Relaxed structures from a DFT study of these cases, among others:
- HfCl4 adsorbed on a full inhibitor layer of (dimethylamino)trimethylsilane (bound by SiMe3(NMe2) + H* → SiC3H9* + C2H7N; 3.4 per nm²) on amorphous InGaZnO4 with 6.9 OH per nm²
- the reaction HfCl4 → HfCl3* + Cl* at a full inhibitor layer of (dimethylamino)trimethylsilane (bound by SiMe3(NMe2) + H* → SiC3H9* + C2H7N; 3.4 per nm²) on amorphous InGaZnO4 with 6.9 OH per nm²
- the reaction O-H* + HfCl4 → O-HfCl3* + HCl at a full inhibitor layer of (dimethylamino)trimethylsilane (bound by SiMe3(NMe2) + H* → SiC3H9* + C2H7N; 3.4 per nm²) on amorphous InGaZnO4 with 6.9 OH per nm²
- the reaction O-[C3H9Si]* + HfCl4 → O-HfCl3* + [C3H9Si]Cl at a full inhibitor layer of (dimethylamino)trimethylsilane (bound by SiMe3(NMe2) + H* → SiC3H9* + C2H7N; 3.4 per nm²) on amorphous InGaZnO4 with 6.9 OH per nm²
- HfCl4 adsorbed on a full inhibitor layer of (dimethylamino)trimethylsilane (bound by SiMe3(NMe2) + H* → SiC3H9* + C2H7N; 3.4 per nm²), less one molecule per cell, on amorphous InGaZnO4 with 6.9 OH per nm²
- the reaction HfCl4 → HfCl3* + Cl* at a full inhibitor layer of (dimethylamino)trimethylsilane (bound by SiMe3(NMe2) + H* → SiC3H9* + C2H7N; 3.4 per nm²), less one molecule per cell, on amorphous InGaZnO4 with 6.9 OH per nm²
- the reaction O-H* + HfCl4 → O-HfCl3* + HCl at a full inhibitor layer of (dimethylamino)trimethylsilane (bound by SiMe3(NMe2) + H* → SiC3H9* + C2H7N; 3.4 per nm²), less one molecule per cell, on amorphous InGaZnO4 with 6.9 OH per nm²
- the reaction HfCl4 → HfCl4* (between the inhibitors) at a full inhibitor layer of (dimethylamino)trimethylsilane (bound by SiMe3(NMe2) + H* → SiC3H9* + C2H7N; 3.4 per nm²), less one molecule per cell, on amorphous InGaZnO4 with 6.9 OH per nm²

They can include metastable forms and reference structures, such as a clean host or a free molecule. Learned potentials proposed many of the starting structures, and made any amorphous part.

A slab (C12Cl3Ga12H45HfIn12O55Si4Zn12), relaxed in r2SCAN+rVV10 with the first 49 atoms held:
156
Lattice="10.829 0 0 0.3179 10.7511 0 0 0 32.5" pbc="T T F"
H 6.159 1.301 6.038
H 9.985 6.903 6
O 6.706 1.677 6.732
H 1.831 8.44 6.737
O 10.09 6.826 6.95
O 8.868 9.608 7.05
H 6.772 5.285 7.134
O 2.513 8.651 7.381
H 3.297 10.146 7.561
Zn 3.717 7.121 7.902
Zn 6.086 3.032 8.03
O 6.423 4.947 7.963
O 2.601 5.678 8.016
In 7.698 0.346 8.124
Zn 0.766 6.134 8.088
Ga 9.493 8.29 8.071
O 3.888 10.652 8.162
O 5.386 7.717 8.442
O 4.489 2.702 9.114
O 0.259 7.92 9.051
O 1.716 3.176 9.243
Zn 1.709 9.127 9.236
Ga 4.83 9.322 9.173
O 7.258 2.042 9.269
In 2.622 1.39 9.402
H 9.552 5.044 9.396
O 10.501 5.272 9.447
O 6.345 10.305 9.376
O 8.415 7.617 9.45
In 3.377 4.463 9.578
In 6.727 6.307 9.645
O 9.246 10.389 9.787
O 0.994 0.127 9.881
O 3.435 8.629 10.243
In 5.629 1.426 10.6
O 8.09 4.944 10.619
O 4.987 5.459 10.582
Ga 10.218 0.599 10.681
O 9.913 2.411 10.734
Zn 8.079 2.971 10.749
In 10.23 7.105 10.838
In 7.68 9.351 10.783
In 0.573 3.853 10.89
O 3.678 0.929 11.12
O 2.184 5.177 11.183
Zn 4.381 7.154 11.381
O 6.287 7.765 11.385
O 6.467 2.804 11.964
Zn 2.419 8.977 11.968
O 0.541 8.54 11.872
O 6.562 0.076 11.979
O 10.416 5.547 12.197
O 1.509 2.335 12.347
Zn 5.67 4.559 12.304
Ga 8.689 4.993 12.425
O 9.96 0.37 12.527
O 8.74 8.304 12.455
Ga 2.943 1.223 12.805
O 3.283 7.373 12.886
Ga 7.086 7.526 13.071
Ga 10.217 9.36 13.063
O 7.186 5.71 13.214
O 8.927 3.378 13.253
In 2.287 5.454 13.272
O 2.932 10.199 13.336
In 6.499 1.259 13.63
O 4.214 4.608 13.591
In 10.689 2.152 13.665
O 4.393 1.68 13.88
O 5.983 8.441 14.177
Zn 4.095 8.615 14.167
O 0.89 4.089 14.53
Ga 4.68 3.306 14.812
O 1.287 6.578 14.776
O 10.682 9.613 14.813
O 6.544 2.988 14.937
O 1.266 1.261 15.047
Ga 8.309 3.484 15.036
Zn 1.767 10.154 14.981
O 7.664 10.704 15.045
H 1.805 7.274 15.236
O 9.473 2.138 15.486
Ga 6.883 9.15 15.644
O 2.816 8.656 15.655
O 9.038 5.007 15.757
Ga 0.166 5.382 15.783
O 8.218 7.916 15.844
Zn 9.058 0.363 15.856
In 1.835 2.898 16.058
O 3.756 3.318 16.334
Zn 10.164 8.51 16.282
H 3.33 8.743 16.468
H 3.181 0.696 16.686
H 6.32 4.869 16.692
O 5.514 9.283 16.813
Ga 8.616 6.444 16.896
O 10.465 6.786 16.949
H 5.855 1.652 16.987
O 0.889 4.328 17.265
H 3.189 6.247 17.318
H 5.415 6.262 17.295
O 9.794 10.07 17.42
C 5.743 5.248 17.548
H 4.867 4.606 17.613
C 3.181 0.304 17.708
H 2.691 10.327 17.808
H 7.096 0.812 17.926
C 6.039 1.084 17.901
H 1.878 7.296 17.884
Si 5.218 10.371 18.002
C 2.549 6.487 18.17
H 2.99 1.127 18.4
H 0.776 1.367 18.434
H 10.003 2.106 18.393
H 8.114 3.274 18.508
O 7.993 6.437 18.564
H 5.845 1.754 18.742
H 3.492 3.371 18.713
Si 1.568 4.982 18.665
C 10.637 1.404 18.941
Si 6.855 5.348 19.038
H 3.194 6.827 18.985
Si 10.189 10.454 18.976
H 1.544 9.169 19.14
C 2.719 3.709 19.406
C 7.709 3.732 19.415
H 10.968 8.158 19.374
H 10.234 5.895 19.516
C 0.551 9.146 19.6
C 5.282 9.495 19.646
H 6.136 8.816 19.679
H 2.155 2.843 19.762
H 4.379 8.896 19.797
H 10.8 1.815 19.941
H 7.048 3.009 19.89
C 0.256 5.349 19.926
H 7.672 0.41 19.968
H 8.542 3.916 20.097
H 8.262 9.417 20.108
C 8.744 10.397 20.147
H 3.216 4.162 20.269
H 10.718 4.419 20.366
H 5.313 6.771 20.393
H 5.37 10.19 20.483
H 2.14 10.571 20.487
C 5.982 5.931 20.576
H 0.687 5.938 20.741
H 0.66 9.186 20.689
O 2.263 0.468 21.04
H 5.397 5.114 21.006
H 9.115 10.538 21.167
H 6.71 6.242 21.33
Cl 5.162 2.141 21.853
Hf 3.011 1.459 22.438
Cl 1.624 3.259 22.927
Cl 3.151 0.098 24.302

A slab (C12Ga12H46In12O55Si4Zn12), relaxed in r2SCAN+rVV10 with the first 49 atoms held:
153
Lattice="10.829 0 0 0.3179 10.7511 0 0 0 30" pbc="T T F"
H 6.159 1.301 6.038
H 9.985 6.903 6
O 6.706 1.677 6.732
H 1.831 8.44 6.737
O 10.09 6.826 6.95
O 8.868 9.608 7.05
H 6.772 5.285 7.134
O 2.513 8.651 7.381
H 3.297 10.146 7.561
Zn 3.717 7.121 7.902
Zn 6.086 3.032 8.03
O 6.423 4.947 7.963
O 2.601 5.678 8.016
In 7.698 0.346 8.124
Zn 0.766 6.134 8.088
Ga 9.493 8.29 8.071
O 3.888 10.652 8.162
O 5.386 7.717 8.442
O 4.489 2.702 9.114
O 0.259 7.92 9.051
O 1.716 3.176 9.243
Zn 1.709 9.127 9.236
Ga 4.83 9.322 9.173
O 7.258 2.042 9.269
In 2.622 1.39 9.402
H 9.552 5.044 9.396
O 10.501 5.272 9.447
O 6.345 10.305 9.376
O 8.415 7.617 9.45
In 3.377 4.463 9.578
In 6.727 6.307 9.645
O 9.246 10.389 9.787
O 0.994 0.127 9.881
O 3.435 8.629 10.243
In 5.629 1.426 10.6
O 8.09 4.944 10.619
O 4.987 5.459 10.582
Ga 10.218 0.599 10.681
O 9.913 2.411 10.734
Zn 8.079 2.971 10.749
In 10.23 7.105 10.838
In 7.68 9.351 10.783
In 0.573 3.853 10.89
O 3.678 0.929 11.12
O 2.184 5.177 11.183
Zn 4.381 7.154 11.381
O 6.287 7.765 11.385
O 6.467 2.804 11.964
Zn 2.419 8.977 11.968
O 0.559 8.508 11.888
O 6.573 0.07 11.964
O 1.543 2.354 12.1
O 10.396 5.542 12.214
Zn 5.695 4.583 12.269
Ga 8.673 4.99 12.444
O 9.964 0.347 12.515
O 8.753 8.326 12.451
Ga 2.907 1.191 12.854
O 3.317 7.326 12.92
Ga 7.103 7.569 13.119
Ga 10.251 9.347 13.076
O 8.899 3.291 13.17
O 7.171 5.733 13.213
In 2.313 5.437 13.27
O 3.051 10.107 13.318
In 10.747 2.173 13.418
In 6.596 1.235 13.597
O 4.263 4.593 13.614
O 4.477 1.607 13.885
Zn 4.114 8.639 14.154
O 6.019 8.542 14.253
O 1.652 1.343 14.423
O 0.967 4.066 14.495
Ga 4.742 3.225 14.704
O 10.802 9.589 14.814
O 1.359 6.563 14.859
O 7.606 0.001 14.977
O 6.607 2.946 14.984
Ga 8.417 3.333 14.983
Zn 1.843 10.298 15.117
H 1.866 7.288 15.281
O 9.754 2.106 15.413
O 9.147 4.926 15.462
O 8.316 7.811 15.453
Ga 7.126 9.222 15.603
Ga 0.217 5.32 15.744
O 2.867 8.729 15.716
H 4.825 5.813 15.849
Zn 9.362 0.319 15.902
In 1.52 2.594 16.035
Zn 10.235 8.345 16.143
O 3.612 3.253 16.207
Ga 8.482 6.303 16.502
H 3.926 0.62 16.594
H 4.886 7.373 16.632
H 3.288 8.766 16.579
H 3.645 4.1 16.671
C 4.64 6.32 16.802
O 1.01 0.732 16.868
H 6.785 1.851 16.916
O 10.299 6.635 16.939
H 3.568 6.27 17.027
O 0.922 4.226 17.21
O 6.371 9.369 17.237
O 9.753 9.813 17.391
H 1.392 0.458 17.705
C 4.02 0.48 17.675
O 7.283 5.714 17.664
H 7.99 0.898 17.805
C 6.986 1.318 17.846
H 3.656 10.433 17.983
Si 6.064 10.702 18.14
H 3.706 1.4 18.168
H 5.226 3.309 18.165
Si 5.753 5.774 18.208
H 1.612 8.86 18.362
H 9.195 3.393 18.572
H 6.978 2.039 18.665
C 5.252 4.114 18.897
Si 0.651 4.276 18.862
H 1.067 6.679 18.922
Si 10.137 9.662 18.986
H 9.121 5.067 19.091
C 9.664 4.133 19.227
H 5.875 7.979 19.243
C 1.157 9.367 19.219
H 1.089 1.862 19.306
H 9.667 7.259 19.315
H 8.176 8.193 19.316
H 2.596 2.789 19.363
H 4.261 4.198 19.354
H 1.708 10.293 19.406
H 9.758 1.344 19.496
C 1.412 5.836 19.519
H 2.502 5.799 19.467
C 1.534 2.809 19.611
C 5.576 6.995 19.596
H 5.947 3.828 19.691
C 9.212 8.188 19.659
H 4.541 7.06 19.946
C 9.413 0.435 19.988
C 6.019 10.363 19.984
H 1.327 8.732 20.092
H 8.35 0.552 20.19
H 9.51 3.801 20.258
H 5.13 9.804 20.28
H 6.205 6.73 20.449
H 6.889 9.824 20.361
H 5.665 0.58 20.494
H 1.132 6.018 20.56
H 1.458 2.86 20.702
H 9.208 8.181 20.753
H 9.932 0.365 20.949

A slab (C12Ga12H46In12O55Si4Zn12), relaxed in r2SCAN+rVV10 with the first 49 atoms held:
153
Lattice="10.829 0 0 0.3179 10.7511 0 0 0 30" pbc="T T F"
H 6.159 1.301 6.038
H 9.985 6.903 6
O 6.706 1.677 6.732
H 1.831 8.44 6.737
O 10.09 6.826 6.95
O 8.868 9.608 7.05
H 6.772 5.285 7.134
O 2.513 8.651 7.381
H 3.297 10.146 7.561
Zn 3.717 7.121 7.902
Zn 6.086 3.032 8.03
O 6.423 4.947 7.963
O 2.601 5.678 8.016
In 7.698 0.346 8.124
Zn 0.766 6.134 8.088
Ga 9.493 8.29 8.071
O 3.888 10.652 8.162
O 5.386 7.717 8.442
O 4.489 2.702 9.114
O 0.259 7.92 9.051
O 1.716 3.176 9.243
Zn 1.709 9.127 9.236
Ga 4.83 9.322 9.173
O 7.258 2.042 9.269
In 2.622 1.39 9.402
H 9.552 5.044 9.396
O 10.501 5.272 9.447
O 6.345 10.305 9.376
O 8.415 7.617 9.45
In 3.377 4.463 9.578
In 6.727 6.307 9.645
O 9.246 10.389 9.787
O 0.994 0.127 9.881
O 3.435 8.629 10.243
In 5.629 1.426 10.6
O 8.09 4.944 10.619
O 4.987 5.459 10.582
Ga 10.218 0.599 10.681
O 9.913 2.411 10.734
Zn 8.079 2.971 10.749
In 10.23 7.105 10.838
In 7.68 9.351 10.783
In 0.573 3.853 10.89
O 3.678 0.929 11.12
O 2.184 5.177 11.183
Zn 4.381 7.154 11.381
O 6.287 7.765 11.385
O 6.467 2.804 11.964
Zn 2.419 8.977 11.968
O 0.558 8.509 11.889
O 6.573 0.07 11.964
O 1.544 2.357 12.105
O 10.397 5.543 12.213
Zn 5.696 4.581 12.268
Ga 8.673 4.991 12.444
O 9.964 0.347 12.515
O 8.752 8.325 12.451
Ga 2.908 1.191 12.854
O 3.317 7.327 12.919
Ga 7.101 7.568 13.114
Ga 10.248 9.347 13.077
O 8.9 3.294 13.169
O 7.172 5.734 13.214
In 2.313 5.436 13.271
O 3.056 10.104 13.317
In 10.747 2.173 13.421
In 6.597 1.23 13.602
O 4.264 4.594 13.612
O 4.478 1.607 13.884
Zn 4.12 8.636 14.154
O 6.026 8.54 14.255
O 1.655 1.338 14.424
O 0.965 4.06 14.499
Ga 4.743 3.226 14.702
O 10.804 9.583 14.814
O 1.365 6.554 14.864
O 7.614 -0.001 14.981
O 6.606 2.941 14.986
Ga 8.415 3.333 14.983
Zn 1.846 10.288 15.106
H 1.87 7.284 15.282
O 9.75 2.106 15.409
O 9.145 4.922 15.472
O 8.321 7.812 15.471
Ga 7.131 9.221 15.609
O 2.867 8.722 15.712
Ga 0.219 5.314 15.751
Zn 9.379 0.318 15.912
H 4.837 5.822 15.855
In 1.52 2.586 16.037
Zn 10.235 8.341 16.147
O 3.607 3.263 16.2
H 3.936 0.632 16.547
Ga 8.487 6.301 16.515
H 4.901 7.382 16.644
H 3.284 8.759 16.577
H 3.627 4.117 16.65
O 0.978 0.723 16.85
C 4.654 6.329 16.81
H 6.8 1.844 16.921
O 10.308 6.629 16.944
H 3.582 6.28 17.034
O 0.927 4.216 17.216
O 6.355 9.368 17.233
O 9.749 9.806 17.399
C 4.011 0.498 17.631
H 1.283 0.444 17.716
O 7.294 5.727 17.688
H 7.983 0.877 17.824
C 6.982 1.309 17.854
H 3.63 10.463 17.93
H 3.7 1.426 18.113
H 5.234 3.317 18.145
Si 6.041 10.707 18.128
Si 5.759 5.778 18.219
H 1.597 8.818 18.368
H 9.214 3.331 18.564
H 6.971 2.029 18.672
C 5.252 4.112 18.888
Si 0.648 4.252 18.868
H 0.975 6.665 19.003
Si 10.128 9.639 18.994
H 9.103 5.008 19.066
C 9.661 4.085 19.218
C 1.149 9.342 19.218
H 1.12 1.838 19.302
H 4.255 4.193 19.33
H 9.604 7.235 19.284
H 5.863 7.976 19.274
H 8.145 8.217 19.346
H 2.611 2.789 19.386
H 2.472 5.824 19.426
H 1.707 10.267 19.388
C 1.386 5.815 19.543
H 9.778 1.317 19.552
C 1.544 2.791 19.617
C 5.566 6.987 19.614
H 5.934 3.814 19.688
C 9.19 8.172 19.659
C 9.409 0.401 20.014
H 4.528 7.044 19.955
C 5.962 10.374 19.971
H 1.322 8.721 20.102
H 8.342 0.53 20.196
H 9.498 3.76 20.25
H 5.077 9.801 20.252
H 6.834 9.854 20.37
H 5.58 0.593 20.474
H 6.187 6.718 20.471
H 1.163 5.94 20.606
H 1.449 2.835 20.706
H 9.215 8.142 20.752
H 9.903 0.301 20.985

A slab (C12Cl4Ga12H46HfIn12O55Si4Zn12), relaxed in r2SCAN+rVV10 with the first 49 atoms held:
158
Lattice="10.829 0 0 0.3179 10.7511 0 0 0 32.5" pbc="T T F"
H 6.159 1.301 6.038
H 9.985 6.903 6
O 6.706 1.677 6.732
H 1.831 8.44 6.737
O 10.09 6.826 6.95
O 8.868 9.608 7.05
H 6.772 5.285 7.134
O 2.513 8.651 7.381
H 3.297 10.146 7.561
Zn 3.717 7.121 7.902
Zn 6.086 3.032 8.03
O 6.423 4.947 7.963
O 2.601 5.678 8.016
In 7.698 0.346 8.124
Zn 0.766 6.134 8.088
Ga 9.493 8.29 8.071
O 3.888 10.652 8.162
O 5.386 7.717 8.442
O 4.489 2.702 9.114
O 0.259 7.92 9.051
O 1.716 3.176 9.243
Zn 1.709 9.127 9.236
Ga 4.83 9.322 9.173
O 7.258 2.042 9.269
In 2.622 1.39 9.402
H 9.552 5.044 9.396
O 10.501 5.272 9.447
O 6.345 10.305 9.376
O 8.415 7.617 9.45
In 3.377 4.463 9.578
In 6.727 6.307 9.645
O 9.246 10.389 9.787
O 0.994 0.127 9.881
O 3.435 8.629 10.243
In 5.629 1.426 10.6
O 8.09 4.944 10.619
O 4.987 5.459 10.582
Ga 10.218 0.599 10.681
O 9.913 2.411 10.734
Zn 8.079 2.971 10.749
In 10.23 7.105 10.838
In 7.68 9.351 10.783
In 0.573 3.853 10.89
O 3.678 0.929 11.12
O 2.184 5.177 11.183
Zn 4.381 7.154 11.381
O 6.287 7.765 11.385
O 6.467 2.804 11.964
Zn 2.419 8.977 11.968
O 0.545 8.529 11.9
O 6.562 0.048 11.956
O 1.523 2.43 12.211
Zn 5.801 4.584 12.222
O 10.429 5.566 12.195
O 9.937 0.351 12.516
Ga 8.708 5.022 12.452
O 8.737 8.329 12.482
Ga 2.917 1.186 12.879
O 3.301 7.284 12.959
Ga 7.071 7.583 13.105
Ga 10.232 9.352 13.113
In 2.491 5.32 13.213
O 7.208 5.761 13.226
O 9.022 3.462 13.347
O 3.023 10.096 13.336
In 10.692 2.12 13.491
O 4.372 4.503 13.521
In 6.648 1.07 13.66
O 4.495 1.536 13.872
Zn 4.106 8.633 14.209
O 6.06 8.538 14.297
O 1.655 1.367 14.473
Ga 4.894 3.165 14.634
O 1.319 4.389 14.67
O 6.718 2.816 14.769
O 10.733 9.572 14.852
O 7.959 10.59 15.068
Ga 8.455 3.509 15.192
Zn 1.766 10.272 15.153
O 9.733 2.16 15.443
H 5.376 5.639 15.674
O 2.795 8.68 15.707
O 9.338 5.112 15.812
Ga 7.103 9.12 15.786
H 4.955 7.311 15.914
Zn 9.368 0.38 16.016
Ga 0.316 5.209 15.979
H 3.685 6.089 15.978
H 1.513 7.433 16.015
O 8.251 7.664 15.997
In 1.777 2.549 16.121
O 3.805 3.26 16.142
H 3.963 0.629 16.217
C 4.725 6.299 16.247
O 0.656 7.001 16.245
Zn 10.07 8.342 16.272
H 3.207 8.71 16.579
O 0.874 0.738 16.814
H 4.006 3.947 16.79
H 6.96 1.484 17.037
Cl 7.109 4.12 17.091
Ga 8.14 6.162 17.116
C 3.857 0.555 17.304
O 1.124 4.121 17.344
O 6.104 9.325 17.264
O 9.742 9.867 17.485
H 3.359 10.622 17.54
H 0.855 0.474 17.738
H 3.612 1.528 17.727
C 6.781 1.151 18.061
Si 4.967 6.328 18.108
Si 5.723 10.667 18.13
H 9.813 2.215 18.329
H 2.759 7.269 18.287
H 7.705 0.719 18.444
H 9.279 3.893 18.429
O 6.568 6.605 18.38
H 3.948 8.587 18.355
H 3.339 4.594 18.531
H 6.566 2.026 18.677
H 4.957 3.847 18.655
O 9.078 6.252 18.668
C 3.727 7.577 18.692
H 0.604 7.695 18.653
C 9.887 3.135 18.913
C 4.368 4.737 18.869
Si 0.78 3.755 18.986
H 1.505 9.168 19.029
H 7.727 8.464 19.108
Si 9.944 9.636 19.12
H 1.903 1.452 19.161
C 0.622 8.575 19.293
C 1.96 2.44 19.616
H 3.003 2.752 19.618
H 0.288 5.996 19.82
H 3.633 7.604 19.777
C 8.37 8.96 19.838
H 9.456 2.965 19.895
C 5.219 10.482 19.919
H 10.816 0.935 20.047
H 4.328 4.839 19.956
C 1.031 5.238 20.042
H 2.028 5.667 19.957
H 4.323 0.635 20.144
H 4.593 9.625 20.15
C 9.938 0.33 20.247
Hf 7.772 6.246 20.165
H 0.762 8.233 20.321
H 7.777 9.764 20.267
H 9.078 0.986 20.369
Cl 7.122 4.016 20.587
H 6.048 10.466 20.623
H 1.68 2.309 20.667
H 8.652 8.353 20.708
H 0.885 4.947 21.085
H 10.422 10.591 21.215
Cl 5.913 7.264 21.336
Cl 9.331 6.383 21.975

A slab (C12Cl4Ga12H46HfIn12O55Si4Zn12), relaxed in r2SCAN+rVV10 with the first 49 atoms held:
158
Lattice="10.829 0 0 0.3179 10.7511 0 0 0 32.5" pbc="T T F"
H 6.159 1.301 6.038
H 9.985 6.903 6
O 6.706 1.677 6.732
H 1.831 8.44 6.737
O 10.09 6.826 6.95
O 8.868 9.608 7.05
H 6.772 5.285 7.134
O 2.513 8.651 7.381
H 3.297 10.146 7.561
Zn 3.717 7.121 7.902
Zn 6.086 3.032 8.03
O 6.423 4.947 7.963
O 2.601 5.678 8.016
In 7.698 0.346 8.124
Zn 0.766 6.134 8.088
Ga 9.493 8.29 8.071
O 3.888 10.652 8.162
O 5.386 7.717 8.442
O 4.489 2.702 9.114
O 0.259 7.92 9.051
O 1.716 3.176 9.243
Zn 1.709 9.127 9.236
Ga 4.83 9.322 9.173
O 7.258 2.042 9.269
In 2.622 1.39 9.402
H 9.552 5.044 9.396
O 10.501 5.272 9.447
O 6.345 10.305 9.376
O 8.415 7.617 9.45
In 3.377 4.463 9.578
In 6.727 6.307 9.645
O 9.246 10.389 9.787
O 0.994 0.127 9.881
O 3.435 8.629 10.243
In 5.629 1.426 10.6
O 8.09 4.944 10.619
O 4.987 5.459 10.582
Ga 10.218 0.599 10.681
O 9.913 2.411 10.734
Zn 8.079 2.971 10.749
In 10.23 7.105 10.838
In 7.68 9.351 10.783
In 0.573 3.853 10.89
O 3.678 0.929 11.12
O 2.184 5.177 11.183
Zn 4.381 7.154 11.381
O 6.287 7.765 11.385
O 6.467 2.804 11.964
Zn 2.419 8.977 11.968
O 0.543 8.531 11.9
O 6.555 0.044 11.957
O 1.524 2.431 12.213
Zn 5.801 4.584 12.221
O 10.433 5.565 12.193
O 9.939 0.353 12.518
Ga 8.713 5.018 12.45
O 8.738 8.326 12.479
Ga 2.917 1.186 12.881
O 3.296 7.284 12.957
Ga 7.073 7.574 13.097
Ga 10.231 9.354 13.115
In 2.489 5.319 13.215
O 7.214 5.755 13.225
O 3.026 10.096 13.336
O 9.026 3.464 13.351
In 10.695 2.124 13.498
O 4.379 4.518 13.525
In 6.647 1.07 13.658
O 4.495 1.548 13.872
Zn 4.101 8.631 14.212
O 6.056 8.518 14.287
O 1.657 1.367 14.476
Ga 4.899 3.176 14.635
O 1.312 4.383 14.671
O 6.722 2.813 14.769
O 10.727 9.569 14.856
O 7.957 10.576 15.058
Ga 8.456 3.508 15.195
Zn 1.758 10.275 15.162
O 9.722 2.15 15.444
H 5.342 5.674 15.711
O 2.789 8.688 15.715
O 9.336 5.103 15.831
Ga 7.098 9.104 15.767
Zn 9.353 0.372 16.019
Ga 0.317 5.203 15.99
H 3.653 6.115 16.032
H 4.917 7.344 15.968
H 1.516 7.428 16.03
O 8.252 7.66 16.015
In 1.788 2.549 16.123
O 3.804 3.29 16.135
H 3.992 0.709 16.189
C 4.695 6.328 16.292
O 0.657 6.998 16.252
Zn 10.073 8.342 16.284
H 3.211 8.723 16.582
O 0.872 0.737 16.812
H 4.016 3.959 16.798
H 6.967 1.459 17.015
Cl 7.076 4.136 17.085
Ga 8.131 6.159 17.13
O 6.054 9.319 17.209
C 3.867 0.603 17.272
O 1.136 4.121 17.352
O 9.744 9.867 17.499
H 3.358 10.673 17.475
H 0.839 0.465 17.734
H 3.631 1.565 17.724
C 6.781 1.127 18.038
Si 5.706 10.657 18.093
Si 4.95 6.35 18.152
H 9.853 2.164 18.282
H 7.704 0.698 18.429
H 9.286 3.834 18.354
O 6.557 6.61 18.414
H 2.745 7.293 18.37
H 3.928 8.615 18.4
H 6.562 2.004 18.649
H 3.332 4.596 18.561
H 4.957 3.868 18.681
O 9.068 6.233 18.683
H 0.532 7.662 18.684
C 3.721 7.607 18.752
C 9.889 3.088 18.863
C 4.358 4.75 18.904
Si 0.775 3.726 18.984
H 1.892 1.422 19.148
H 7.668 8.462 19.101
H 1.446 9.113 19.114
Si 9.895 9.626 19.139
C 0.546 8.531 19.34
C 1.955 2.406 19.609
H 3 2.713 19.614
H 9.428 2.915 19.83
H 3.649 7.651 19.839
C 8.291 8.985 19.83
H 0.269 5.954 19.855
C 5.209 10.362 19.871
H 4.315 4.84 19.992
H 2.005 5.617 20.024
H 4.13 10.481 19.996
H 10.802 0.894 20.084
C 1.005 5.188 20.074
Hf 7.769 6.217 20.181
H 7.686 9.8 20.225
C 9.905 0.312 20.274
H 5.472 9.379 20.26
H 9.06 0.989 20.385
H 0.646 8.169 20.366
H 5.373 0.357 20.51
Cl 7.169 3.972 20.589
H 1.675 2.271 20.66
H 8.546 8.396 20.722
H 0.834 4.87 21.106
H 10.365 10.568 21.243
Cl 5.886 7.141 21.404
Cl 9.333 6.437 21.974
